Relaxed structures: P-3m1 CaCd2Sb2(0001) on P3221 SiO2(10-10)

4 cells of CaCd2Sb2(0001) on 3 of SiO2(10-10), with [11-20] along [1-210]; the film is strained by +4.5% and −0.1% in the plane and −1.3% along its normal. The learned potential PET-MAD placed the film on the substrate, for up to three pairs of terminations. DFT then relaxed up to 6 Å on each side of the interface, with the rest of the substrate held and the rest of the film rigid, and the same atoms of each slab alone.

The interface (12 Ca, 24 Cd, 90 O, 24 Sb and 45 Si atoms), relaxed in r2SCAN+rVV10:
195
Lattice="4.874 0 0 0 16.1483 0 0 0 57.6" pbc="T T F"
O 4.473 4.505 7.276
O 4.473 9.888 7.276
O 4.473 15.271 7.276
Si 4.843 3.753 8.527
Si 4.843 9.136 8.527
Si 4.843 14.519 8.527
O 4.135 2.419 9.069
O 4.135 7.802 9.069
O 4.135 13.184 9.069
O 1.075 4.196 9.623
O 1.075 9.578 9.623
O 1.075 14.961 9.623
O 2.128 1.178 10.213
O 2.128 6.56 10.213
O 2.128 11.943 10.213
Si 3.595 1.794 10.459
Si 3.595 7.177 10.459
Si 3.595 12.559 10.459
Si 1.16 5.38 10.735
Si 1.16 10.763 10.735
Si 1.16 16.146 10.735
O 4.555 0.599 10.965
O 4.555 5.982 10.965
O 4.555 11.364 10.965
O 3.562 2.972 11.561
O 3.562 8.355 11.561
O 3.562 13.738 11.561
O 1.696 4.76 12.118
O 1.696 10.143 12.118
O 1.696 15.526 12.118
Si 2.619 3.579 12.721
Si 2.619 8.961 12.721
Si 2.619 14.344 12.721
O 1.676 2.396 13.286
O 1.676 7.778 13.286
O 1.676 13.161 13.286
O 3.544 4.193 13.886
O 3.544 9.575 13.886
O 3.544 14.958 13.886
O 4.529 1.19 14.455
O 4.529 6.573 14.455
O 4.529 11.956 14.455
Si 1.132 1.794 14.68
Si 1.132 7.177 14.68
Si 1.132 12.56 14.68
Si 3.569 0 14.98
Si 3.569 5.383 14.98
Si 3.569 10.765 14.98
O 2.092 0.604 15.206
O 2.092 5.987 15.206
O 2.092 11.37 15.206
O 1.107 2.984 15.775
O 1.107 8.367 15.775
O 1.107 13.75 15.775
O 4.112 4.779 16.373
O 4.112 10.161 16.373
O 4.112 15.544 16.373
Si 0.173 3.588 16.941
Si 0.173 8.971 16.941
Si 0.173 14.354 16.941
O 4.112 2.398 17.509
O 4.112 7.781 17.509
O 4.112 13.164 17.509
O 1.107 4.193 18.107
O 1.107 9.575 18.107
O 1.107 14.958 18.107
O 2.092 1.19 18.676
O 2.092 6.573 18.676
O 2.092 11.956 18.676
Si 3.569 1.794 18.901
Si 3.569 7.177 18.901
Si 3.569 12.56 18.901
Si 1.132 0 19.202
Si 1.132 5.383 19.202
Si 1.132 10.765 19.202
O 4.529 0.604 19.427
O 4.529 5.987 19.427
O 4.529 11.37 19.427
O 3.544 2.984 19.996
O 3.544 8.367 19.996
O 3.544 13.75 19.996
O 1.675 4.779 20.594
O 1.675 10.161 20.594
O 1.675 15.544 20.594
Si 2.61 3.588 21.162
Si 2.61 8.971 21.162
Si 2.61 14.354 21.162
O 1.675 2.398 21.73
O 1.675 7.781 21.73
O 1.675 13.164 21.73
O 3.544 4.193 22.328
O 3.544 9.575 22.328
O 3.544 14.958 22.328
O 4.529 1.19 22.896
O 4.529 6.573 22.896
O 4.529 11.956 22.896
Si 1.132 1.794 23.122
Si 1.132 7.177 23.122
Si 1.132 12.56 23.122
Si 3.565 0.007 23.409
Si 3.559 5.399 23.393
Si 3.59 10.731 23.465
O 2.091 0.612 23.649
O 2.075 5.967 23.632
O 2.118 11.383 23.668
O 1.047 2.959 24.201
O 1.181 8.375 24.213
O 1.088 13.76 24.259
O 4.151 4.845 24.767
O 4.098 9.985 24.828
O 4.11 15.601 24.81
Si 0.2 3.683 25.345
Si 0.114 14.385 25.411
Si 0.324 8.948 25.467
O 4.014 13.185 25.859
O 4.047 2.667 26.087
O 1.378 4.267 26.25
O 4.711 7.612 26.261
O 1.218 9.795 26.521
O 0.821 15.1 26.717
O 1.979 1.188 27.081
O 1.947 12.224 27.184
O 3.566 5.546 27.293
Si 3.484 12.755 27.341
Si 3.284 2.086 27.373
Si 2.159 4.837 27.52
Si 1.041 10.961 27.642
Si 0.873 0.193 27.749
Si 4.615 6.756 27.654
O 4.364 11.424 27.745
O 4.39 1.094 28.066
O 1.115 5.906 28.154
O 2.645 3.369 28.262
O 3.588 13.989 28.318
O 4.151 7.673 28.848
Cd 1.739 10.33 30.064
Cd 3.828 14.376 30.355
Sb 1.427 15.981 30.354
Cd 1.747 2.719 30.456
Cd 4.081 6.692 30.711
Sb 4.198 3.921 31.335
Sb 4.067 11.729 31.307
Sb 1.667 7.946 31.592
Ca 4.153 1.129 32.765
Ca 1.597 13.143 32.794
Ca 1.721 5.163 33.045
Ca 4.111 9.211 33.14
Sb 1.692 2.391 34.73
Sb 4.107 14.544 34.675
Sb 4.131 6.463 34.832
Sb 1.685 10.53 34.799
Cd 4.124 3.73 35.721
Cd 1.687 7.768 35.721
Cd 4.124 11.805 35.721
Cd 1.687 15.842 35.721
Cd 1.692 2.448 37.699
Cd 4.129 6.485 37.699
Cd 1.692 10.522 37.699
Cd 4.129 14.559 37.699
Sb 4.127 3.765 38.679
Sb 1.69 7.802 38.679
Sb 4.127 11.839 38.679
Sb 1.69 15.876 38.679
Ca 4.128 1.071 40.449
Ca 1.691 5.108 40.449
Ca 4.128 9.145 40.449
Ca 1.691 13.182 40.449
Sb 1.689 2.415 42.223
Sb 4.126 6.452 42.223
Sb 1.689 10.489 42.223
Sb 4.126 14.527 42.223
Cd 4.124 3.73 43.202
Cd 1.687 7.768 43.202
Cd 4.124 11.805 43.202
Cd 1.687 15.842 43.202
Cd 1.692 2.448 45.18
Cd 4.129 6.485 45.18
Cd 1.692 10.522 45.18
Cd 4.129 14.559 45.18
Sb 4.127 3.765 46.16
Sb 1.69 7.802 46.16
Sb 4.127 11.839 46.16
Sb 1.69 15.876 46.16
Ca 4.129 1.053 47.893
Ca 1.692 5.09 47.893
Ca 4.129 9.127 47.893
Ca 1.692 13.164 47.893
Sb 1.683 2.426 49.843
Sb 4.12 6.463 49.843
Sb 1.683 10.5 49.843
Sb 4.12 14.537 49.843
Cd 4.12 3.731 50.321
Cd 1.683 7.768 50.321
Cd 4.12 11.805 50.321
Cd 1.683 15.842 50.321

The strained slab of P-3m1 CaCd2Sb2(0001) alone (12 Ca, 24 Cd and 24 Sb atoms), relaxed in r2SCAN+rVV10:
60
Lattice="4.874 0 0 0 16.1483 0 0 0 33.6" pbc="T T F"
Cd 4.744 3.493 6.94
Cd 2.304 7.529 6.939
Cd 4.741 11.566 6.939
Cd 2.303 15.603 6.937
Sb 4.74 0.755 7.405
Sb 2.307 4.792 7.409
Sb 4.742 8.829 7.408
Sb 2.304 12.866 7.408
Ca 2.308 2.132 9.336
Ca 4.742 6.169 9.336
Ca 2.304 10.206 9.336
Ca 4.743 14.244 9.334
Sb 4.743 3.461 11.096
Sb 2.305 7.498 11.097
Sb 4.742 11.535 11.096
Sb 2.305 15.572 11.096
Cd 4.743 0.733 12.063
Cd 2.306 4.77 12.063
Cd 4.743 8.807 12.063
Cd 2.306 12.844 12.063
Cd 4.748 3.488 14.041
Cd 2.311 7.525 14.041
Cd 4.748 11.562 14.041
Cd 2.311 15.599 14.041
Sb 4.746 0.768 15.021
Sb 2.309 4.805 15.021
Sb 4.746 8.842 15.021
Sb 2.309 12.879 15.021
Ca 2.31 2.11 16.791
Ca 4.747 6.147 16.791
Ca 2.31 10.184 16.791
Ca 4.747 14.221 16.791
Sb 4.745 3.455 18.566
Sb 2.308 7.492 18.566
Sb 4.745 11.529 18.566
Sb 2.308 15.566 18.566
Cd 4.743 0.733 19.544
Cd 2.306 4.77 19.544
Cd 4.743 8.807 19.544
Cd 2.306 12.844 19.544
Cd 4.748 3.488 21.522
Cd 2.311 7.525 21.522
Cd 4.748 11.562 21.522
Cd 2.311 15.599 21.522
Sb 4.746 0.768 22.502
Sb 2.309 4.805 22.502
Sb 4.746 8.842 22.502
Sb 2.309 12.879 22.502
Ca 2.311 2.093 24.235
Ca 4.748 6.13 24.235
Ca 2.311 10.167 24.235
Ca 4.748 14.204 24.235
Sb 4.739 3.466 26.185
Sb 2.302 7.503 26.185
Sb 4.739 11.54 26.185
Sb 2.302 15.577 26.185
Cd 4.738 0.733 26.663
Cd 2.301 4.771 26.663
Cd 4.738 8.807 26.663
Cd 2.301 12.845 26.663

The interface (12 Ca, 24 Cd, 90 O, 24 Sb and 45 Si atoms), relaxed in r2SCAN+rVV10:
195
Lattice="4.874 0 0 0 16.1483 0 0 0 56" pbc="T T F"
O 0.984 3.945 7.213
O 0.984 9.328 7.213
O 0.984 14.711 7.213
O 2.753 0.761 7.452
O 2.753 6.143 7.452
O 2.753 11.526 7.452
Si 1.468 5.165 8.003
Si 1.468 10.547 8.003
Si 1.468 15.93 8.003
Si 3.839 1.584 8.221
Si 3.839 6.967 8.221
Si 3.839 12.349 8.221
O 0.406 1.032 8.309
O 0.406 6.415 8.309
O 0.406 11.797 8.309
O 3.558 2.802 9.165
O 3.558 8.185 9.165
O 3.558 13.568 9.165
O 1.97 4.863 9.567
O 1.97 10.246 9.567
O 1.97 15.629 9.567
Si 2.636 3.586 10.262
Si 2.636 8.969 10.262
Si 2.636 14.352 10.262
O 1.626 2.469 10.837
O 1.626 7.852 10.837
O 1.626 13.235 10.837
O 3.572 4.16 11.449
O 3.572 9.543 11.449
O 3.572 14.926 11.449
O 4.532 1.18 11.972
O 4.532 6.563 11.972
O 4.532 11.946 11.972
Si 1.129 1.802 12.217
Si 1.129 7.185 12.217
Si 1.129 12.568 12.217
Si 3.569 0 12.518
Si 3.569 5.383 12.518
Si 3.569 10.765 12.518
O 2.092 0.604 12.743
O 2.092 5.987 12.743
O 2.092 11.37 12.743
O 1.107 2.984 13.312
O 1.107 8.367 13.312
O 1.107 13.75 13.312
O 4.112 4.779 13.91
O 4.112 10.161 13.91
O 4.112 15.544 13.91
Si 0.173 3.588 14.478
Si 0.173 8.971 14.478
Si 0.173 14.354 14.478
O 4.112 2.398 15.046
O 4.112 7.781 15.046
O 4.112 13.164 15.046
O 1.107 4.193 15.644
O 1.107 9.575 15.644
O 1.107 14.958 15.644
O 2.092 1.19 16.213
O 2.092 6.573 16.213
O 2.092 11.956 16.213
Si 3.569 1.794 16.439
Si 3.569 7.177 16.439
Si 3.569 12.56 16.439
Si 1.132 0 16.739
Si 1.132 5.383 16.739
Si 1.132 10.765 16.739
O 4.529 0.604 16.965
O 4.529 5.987 16.965
O 4.529 11.37 16.965
O 3.544 2.984 17.533
O 3.544 8.367 17.533
O 3.544 13.75 17.533
O 1.675 4.779 18.131
O 1.675 10.161 18.131
O 1.675 15.544 18.131
Si 2.61 3.588 18.699
Si 2.61 8.971 18.699
Si 2.61 14.354 18.699
O 1.675 2.398 19.267
O 1.675 7.781 19.267
O 1.675 13.164 19.267
O 3.544 4.193 19.865
O 3.544 9.575 19.865
O 3.544 14.958 19.865
O 4.529 1.19 20.434
O 4.529 6.573 20.434
O 4.529 11.956 20.434
Si 1.132 1.794 20.66
Si 1.132 7.177 20.66
Si 1.132 12.56 20.66
Si 3.569 0 20.96
Si 3.569 5.383 20.96
Si 3.569 10.765 20.96
O 2.092 0.604 21.186
O 2.092 5.987 21.186
O 2.092 11.37 21.186
O 1.107 2.984 21.754
O 1.107 8.367 21.754
O 1.107 13.75 21.754
O 4.074 4.724 22.342
O 4.153 10.175 22.358
O 4.148 15.601 22.354
Si 0.097 3.509 22.905
Si 0.076 8.861 22.888
Si 0.145 14.364 22.898
O 3.923 7.62 23.081
O 3.956 13.236 23.36
O 4.014 2.332 23.5
O 0.971 4.041 24.139
O 1.887 6.444 24.223
O 0.984 14.915 24.176
O 0.844 9.142 24.275
O 1.814 12.01 24.377
Si 3.34 7.098 24.488
Si 3.3 12.578 24.66
O 2.087 1.091 24.779
Si 3.518 1.825 24.953
Si 0.93 5.412 25.006
O 4.297 5.967 25.131
O 4.228 11.361 25.178
Si 1.051 16.116 25.264
O 3.121 8.419 25.407
O 4.501 0.664 25.523
Si 0.878 11.557 25.634
Si 1.561 8.822 25.724
O 3.206 13.663 25.883
O 3.409 3.06 26.017
O 1.529 4.957 26.43
O 1.514 10.316 26.423
O 0.981 7.724 26.694
O 0.857 12.813 26.691
O 1.525 15.42 26.7
Si 2.263 3.654 27.033
Si 2.058 13.872 27.017
O 1.277 2.467 27.442
Cd 2.068 0.682 28.532
Cd 2.093 7.644 28.548
Cd 0.029 11.586 29.112
Cd 0.16 3.302 29.326
Sb 2.651 4.833 29.388
Sb 2.485 13.223 29.468
Sb 4.534 8.861 29.663
Sb 4.482 0.622 29.908
Ca 4.794 6.268 31.412
Ca 2.19 10.056 31.365
Ca 2.339 2.131 31.642
Ca 4.822 14.233 31.558
Sb 4.721 11.518 33.219
Sb 4.75 3.497 33.269
Sb 2.314 7.475 33.256
Sb 2.31 15.568 33.304
Cd 4.739 0.734 34.233
Cd 2.302 4.771 34.233
Cd 4.739 8.808 34.233
Cd 2.302 12.845 34.233
Cd 4.744 3.488 36.211
Cd 2.307 7.525 36.211
Cd 4.744 11.562 36.211
Cd 2.307 15.599 36.211
Sb 4.742 0.768 37.191
Sb 2.305 4.805 37.191
Sb 4.742 8.842 37.191
Sb 2.305 12.879 37.191
Ca 2.306 2.111 38.961
Ca 4.743 6.148 38.961
Ca 2.306 10.185 38.961
Ca 4.743 14.222 38.961
Sb 4.741 3.456 40.736
Sb 2.304 7.493 40.736
Sb 4.741 11.53 40.736
Sb 2.304 15.567 40.736
Cd 4.739 0.734 41.715
Cd 2.302 4.771 41.715
Cd 4.739 8.808 41.715
Cd 2.302 12.845 41.715
Cd 4.744 3.488 43.693
Cd 2.307 7.525 43.693
Cd 4.744 11.562 43.693
Cd 2.307 15.599 43.693
Sb 4.742 0.768 44.672
Sb 2.305 4.805 44.672
Sb 4.742 8.842 44.672
Sb 2.305 12.879 44.672
Ca 2.307 2.093 46.405
Ca 4.744 6.13 46.405
Ca 2.307 10.167 46.405
Ca 4.744 14.204 46.405
Sb 4.735 3.466 48.355
Sb 2.298 7.503 48.355
Sb 4.735 11.54 48.355
Sb 2.298 15.578 48.355
Cd 4.735 0.734 48.833
Cd 2.298 4.771 48.833
Cd 4.735 8.808 48.833
Cd 2.298 12.845 48.833
